Relaxed crystal structures

CsCu2VSe4 (Pma2), relaxed in r2SCAN:
{"group": "Pma2", "cell": {"a": 15.268, "b": 5.591, "c": 5.591}, "sites": [["V", "2a", 0, 0, 0], ["Cu", "2a", 0, 0, 0.5], ["Cu", "2b", 0, 0.5, -0.0006], ["Se", "4d", 0.089, 0.2373, 0.2358], ["Se", "4d", 0.0895, 0.764, 0.7625], ["Cs", "2c", 0.25, 0.2603, 0.7397]]}

Ba2Cu2ThSe5 (C2/m), relaxed in r2SCAN:
{"group": "C2/m", "cell": {"a": 14.183, "b": 4.281, "c": 9.806, "beta": 115.5}, "sites": [["Ba", "4i", 0.1749, 0, 0.6912], ["Cu", "4i", 0.5516, 0, 0.2919], ["Th", "2a", 0, 0, 0], ["Se", "4i", 0.1482, 0, 0.3143], ["Se", "4i", 0.3825, 0, 0.0661], ["Se", "2d", 0, 0.5, 0.5]]}

CsCu2PaSe4 (C2/m), relaxed in r2SCAN:
{"group": "C2/m", "cell": {"a": 14.401, "b": 4.108, "c": 10.022, "beta": 129.2}, "sites": [["Cs", "2c", 0, 0, 0.5], ["Cu", "4i", 0.6788, 0, 0.9916], ["Pa", "2a", 0, 0, 0], ["Se", "4i", 0.2431, 0, 0.1693], ["Se", "4i", 0.4624, 0, 0.7781]]}

KCu2PaSe4 (C2/m), relaxed in r2SCAN:
{"group": "C2/m", "cell": {"a": 14.291, "b": 4.069, "c": 9.489, "beta": 131.52}, "sites": [["K", "2c", 0, 0, 0.5], ["Cu", "4i", 0.6811, 0, 0.9938], ["Pa", "2a", 0, 0, 0], ["Se", "4i", 0.2529, 0, 0.1911], ["Se", "4i", 0.4552, 0, 0.7569]]}

BaCu3PaSe5 (C2/m), relaxed in r2SCAN:
{"group": "C2/m", "cell": {"a": 14.111, "b": 4.082, "c": 18.032, "beta": 105.89}, "sites": [["Ba", "4i", 0.2907, 0, 0.2148], ["Cu", "4i", 0.0562, 0, 0.2593], ["Cu", "4i", 0.5394, 0, 0.1535], ["Cu", "4i", 0.5445, 0, 0.3661], ["Pa", "2a", 0, 0, 0], ["Pa", "2c", 0, 0, 0.5], ["Se", "4i", 0.9296, 0, 0.1281], ["Se", "4i", 0.9379, 0, 0.3382], ["Se", "4i", 0.6381, 0, 0.0631], ["Se", "4i", 0.6556, 0, 0.2817], ["Se", "4i", 0.6338, 0, 0.4992]]}

CsCu2PaSe4 (Amm2), relaxed in r2SCAN:
{"group": "Amm2", "cell": {"a": 14.415, "b": 4.109, "c": 16.18}, "sites": [["Cs", "2a", 0, 0, 0.302], ["Cs", "2b", 0.5, 0, 0.7441], ["Cu", "2a", 0, 0, 0.0459], ["Cu", "4c", 0.1349, 0, 0.5345], ["Cu", "2b", 0.5, 0, 0.4718], ["Pa", "4c", 0.3114, 0, 0.0024], ["Se", "2a", 0, 0, 0.6238], ["Se", "4c", 0.1356, 0, 0.9454], ["Se", "4c", 0.2762, 0, 0.6156], ["Se", "4c", 0.3606, 0, 0.3896], ["Se", "2b", 0.5, 0, 0.0584]]}

KCu2PaSe4 (Cm), relaxed in r2SCAN:
{"group": "Cm", "cell": {"a": 14.318, "b": 4.078, "c": 8.031, "beta": 109.21}, "sites": [["K", "2a", 0.869, 0, 0.4607], ["Cu", "2a", 0.6859, 0, 1.0026], ["Cu", "2a", 0.3217, 0, 0.0158], ["Pa", "2a", 0.0027, 0, 0.0155], ["Se", "2a", 0.2052, 0, 0.188], ["Se", "2a", 0.8024, 0, 0.8341], ["Se", "2a", 0.5223, 0, 0.787], ["Se", "2a", 0.4835, 0, 0.2438]]}

CsCu2PaSe4 (P2/m), relaxed in r2SCAN:
{"group": "P2/m", "cell": {"a": 6.304, "b": 4.138, "c": 9.286, "beta": 110.59}, "sites": [["Cs", "1c", 0, 0, 0.5], ["Pa", "1a", 0, 0, 0], ["Cu", "2n", 0.4309, 0.5, 0.1247], ["Se", "2m", 0.3864, 0, 0.2519], ["Se", "2n", 0.1672, 0.5, 0.8582]]}
